Relaxed structures: F-43m InAs(110) on Pnma GaO2H(100)

1 cell of InAs(110) on 2 of GaO2H(100), with [1-10] along [001]; the film is strained by +4.1% and −2.5% in the plane and +0.1% along its normal. The learned potential PET-MAD placed the film on the substrate, for up to three pairs of terminations. DFT then relaxed up to 6 Å on each side of the interface, with the rest of the substrate held and the rest of the film rigid, and the same atoms of each slab alone.

The interface (11 As, 16 Ga, 16 H, 11 In and 32 O atoms), relaxed in r2SCAN+rVV10:
86
Lattice="0 4.4792 0 -5.936 0 0 0 0 56" pbc="T T F"
O -5.193 0.598 6.91
O -2.225 0.598 6.91
H -5.193 1.562 7.077
H -2.225 1.562 7.077
Ga -3.711 4.251 7.904
Ga -0.743 4.251 7.904
O -5.195 3.043 8.284
O -2.227 3.043 8.284
O -3.712 0.855 9.46
O -0.744 0.855 9.46
Ga -5.196 1.997 9.904
Ga -2.228 1.997 9.904
H -3.711 4.064 10.436
H -0.743 4.064 10.436
O -3.709 3.116 10.762
O -0.742 3.116 10.762
O -5.194 1.352 11.864
O -2.226 1.352 11.864
H -5.194 0.406 12.211
H -2.226 0.406 12.211
Ga -3.71 2.479 12.714
Ga -0.742 2.479 12.714
O -5.194 3.614 13.205
O -2.226 3.614 13.205
O -3.71 1.375 14.308
O -0.742 1.375 14.308
Ga -5.194 0.24 14.8
Ga -2.226 0.24 14.8
H -3.71 2.646 15.302
H -0.742 2.646 15.302
O -3.71 3.592 15.649
O -0.742 3.592 15.649
O -5.194 0.887 16.746
O -2.226 0.887 16.746
H -5.194 1.833 17.093
H -2.226 1.833 17.093
Ga -3.71 4.239 17.596
Ga -0.742 4.239 17.596
O -5.194 3.105 18.087
O -2.226 3.105 18.087
O -3.71 0.865 19.19
O -0.742 0.865 19.19
Ga -5.194 2 19.681
Ga -2.226 2 19.681
H -3.71 4.073 20.184
H -0.742 4.073 20.184
O -3.71 3.127 20.531
O -0.742 3.127 20.531
O -5.199 1.361 21.645
O -2.22 1.363 21.61
H -2.221 0.41 21.905
H -5.199 0.422 22.014
Ga -3.728 2.494 22.488
Ga -0.729 2.475 22.484
O -2.22 3.602 22.899
O -5.206 3.63 23.011
O -3.689 1.406 24.061
O -0.767 1.387 24.109
Ga -2.253 0.196 24.435
Ga -5.17 0.277 24.639
H -0.82 2.749 25.061
H -3.667 2.82 25.203
O -0.835 3.683 25.426
O -3.656 3.776 25.436
As -5.186 1.325 27.244
In -0.524 3.565 27.698
In -3.775 1.278 29.445
As -2.372 3.522 29.524
As -5.302 1.295 31.617
In -0.813 3.535 31.659
In -3.799 1.292 33.79
As -2.352 3.532 33.789
As -5.32 1.293 35.945
In -0.831 3.532 35.945
In -3.799 1.292 38.101
As -2.352 3.532 38.101
As -5.32 1.293 40.256
In -0.831 3.532 40.256
In -3.799 1.292 42.412
As -2.352 3.532 42.412
In -0.813 3.537 44.536
As -5.291 1.297 44.586
As -2.363 3.541 46.696
In -3.807 1.302 46.797
In -0.396 3.542 48.408
As -5.098 1.303 49.114

The strained slab of F-43m InAs(110) alone (11 As and 11 In atoms), relaxed in r2SCAN+rVV10:
22
Lattice="0 4.4792 0 -5.936 0 0 0 0 35.84" pbc="T T F"
As -5.099 1.295 6.896
In -0.384 3.535 7.608
In -3.808 1.293 9.213
As -2.354 3.533 9.325
As -5.288 1.289 11.431
In -0.808 3.528 11.482
In -3.796 1.284 13.609
As -2.349 3.524 13.609
As -5.317 1.284 15.764
In -0.828 3.523 15.765
In -3.796 1.284 17.921
As -2.349 3.524 17.92
As -5.317 1.284 20.076
In -0.828 3.523 20.076
In -3.796 1.284 22.232
As -2.349 3.524 22.231
As -5.288 1.289 24.406
In -0.811 3.528 24.356
As -2.361 3.533 26.515
In -3.804 1.293 26.617
In -0.394 3.534 28.227
As -5.096 1.294 28.934
